Relaxed crystal structures

VPO2F6 (P1), relaxed in r2SCAN+rVV10:
{"group": "P1", "cell": {"a": 4.906, "b": 6.03, "c": 4.85, "alpha": 121.74, "beta": 93.59, "gamma": 86.1}, "sites": [["V", "1a", 0.014, 0, 0], ["P", "1a", 0.4736, 0.3544, -0.0228], ["O", "1a", 0.3121, 0.09, 0.9449], ["O", "1a", 0.775, 0.2327, 0.0881], ["F", "1a", 0.6397, 0.5841, 0.0149], ["F", "1a", 0.1977, 0.4458, 0.8726], ["F", "1a", 0.4034, 0.5146, 0.3494], ["F", "1a", 0.5582, 0.1644, 0.6112], ["F", "1a", 0.056, -0.045, 0.3194], ["F", "1a", 0.9103, 0.7289, 0.653]]}

TaVO2F6 (Amm2), relaxed in r2SCAN+rVV10:
{"group": "Amm2", "cell": {"a": 5.512, "b": 8.032, "c": 5.561}, "sites": [["Ta", "2a", 0, 0, 0], ["V", "2b", 0.5, 0, 0.4339], ["O", "4c", 0.2609, 0, 0.2479], ["F", "4c", 0.2438, 0, 0.755], ["F", "4d", 0, 0.2339, 0.0114], ["F", "4e", 0.5, 0.2052, 0.5317]]}

VSbO2F6 (Amm2), relaxed in r2SCAN+rVV10:
{"group": "Amm2", "cell": {"a": 5.498, "b": 7.957, "c": 5.61}, "sites": [["V", "2a", 0, 0, 0], ["Sb", "2b", 0.5, 0, 0.4267], ["O", "4c", 0.2432, 0, 0.178], ["F", "4c", 0.2546, 0, 0.6655], ["F", "4d", 0, 0.2047, 0.8961], ["F", "4e", 0.5, 0.2347, 0.4214]]}

NbVO2F6 (Cm), relaxed in r2SCAN+rVV10:
{"group": "Cm", "cell": {"a": 5.571, "b": 7.883, "c": 5.606, "beta": 91.09}, "sites": [["Nb", "2a", 0, 0, 0], ["V", "2a", 0.4943, 0, 0.5065], ["O", "2a", 0.2069, 0, 0.7772], ["O", "2a", 0.6926, 0, 0.3076], ["F", "2a", 0.2136, 0, 0.2896], ["F", "2a", 0.7001, 0, 0.7799], ["F", "4b", 0.4264, 0.2697, 0.0446], ["F", "4b", 0.4445, 0.2172, 0.5414]]}

RuVO2F6 (Amm2), relaxed in r2SCAN+rVV10:
{"group": "Amm2", "cell": {"a": 5.372, "b": 8.026, "c": 5.431}, "sites": [["Ru", "2a", 0, 0, 0], ["V", "2b", 0.5, 0, 0.4327], ["O", "4c", 0.2549, 0, 0.2379], ["F", "4c", 0.2445, 0, 0.7476], ["F", "4d", 0, 0.2299, 0.9923], ["F", "4e", 0.5, 0.2075, 0.523]]}

BiVO2F6 (Amm2), relaxed in r2SCAN+rVV10:
{"group": "Amm2", "cell": {"a": 5.644, "b": 7.951, "c": 5.725}, "sites": [["Bi", "2a", 0, 0, 0], ["V", "2b", 0.5, 0, 0.4325], ["O", "4c", 0.2631, 0, 0.2587], ["F", "4c", 0.2554, 0, 0.7546], ["F", "4d", 0, 0.2479, 0.0041], ["F", "4e", 0.5, 0.2071, 0.5303]]}

CrVO2F6 (Cm), relaxed in r2SCAN+rVV10:
{"group": "Cm", "cell": {"a": 6.21, "b": 7.83, "c": 5.672, "beta": 76.43}, "sites": [["Cr", "2a", 0, 0, 0], ["V", "2a", 0.4726, 0, 0.507], ["O", "2a", 0.109, 0, 0.2163], ["O", "2a", 0.2768, 0, 0.7515], ["F", "2a", 0.7087, 0, 0.1635], ["F", "2a", 0.7057, 0, 0.6183], ["F", "4b", 0.959, 0.2012, 0.8873], ["F", "4b", -0.0878, 0.3094, 0.3875]]}

RuVO2F6 (P1), relaxed in r2SCAN+rVV10:
{"group": "P1", "cell": {"a": 4.928, "b": 5.316, "c": 5.242, "alpha": 117.97, "beta": 91.45, "gamma": 89.09}, "sites": [["V", "1a", 0, 0, 0], ["Ru", "1a", 0.4886, 0.4439, 0.0031], ["O", "1a", 0.2787, 0.115, 0.9002], ["O", "1a", 0.7918, 0.291, 0.106], ["F", "1a", 0.6707, 0.7953, 0.1119], ["F", "1a", 0.1796, 0.6001, 0.8877], ["F", "1a", 0.3518, 0.5978, 0.3699], ["F", "1a", 0.6153, 0.2986, 0.6333], ["F", "1a", 0.1057, 0.0529, 0.3392], ["F", "1a", 0.849, 0.7902, 0.6659]]}

RuVO2F6 (C2), relaxed in r2SCAN+rVV10:
{"group": "C2", "cell": {"a": 8.858, "b": 3.733, "c": 7.725, "beta": 115.71}, "sites": [["Ru", "2a", 0, 0, 0], ["V", "2b", 0, 0.9311, 0.5], ["O", "2a", 0, 0.5081, 0], ["O", "2b", 0, 0.5103, 0.5], ["F", "4c", 0.0011, 0.0101, 0.2543], ["F", "4c", 0.2143, 0.0222, 0.6061], ["F", "4c", 0.2327, 0.0072, 0.1172]]}
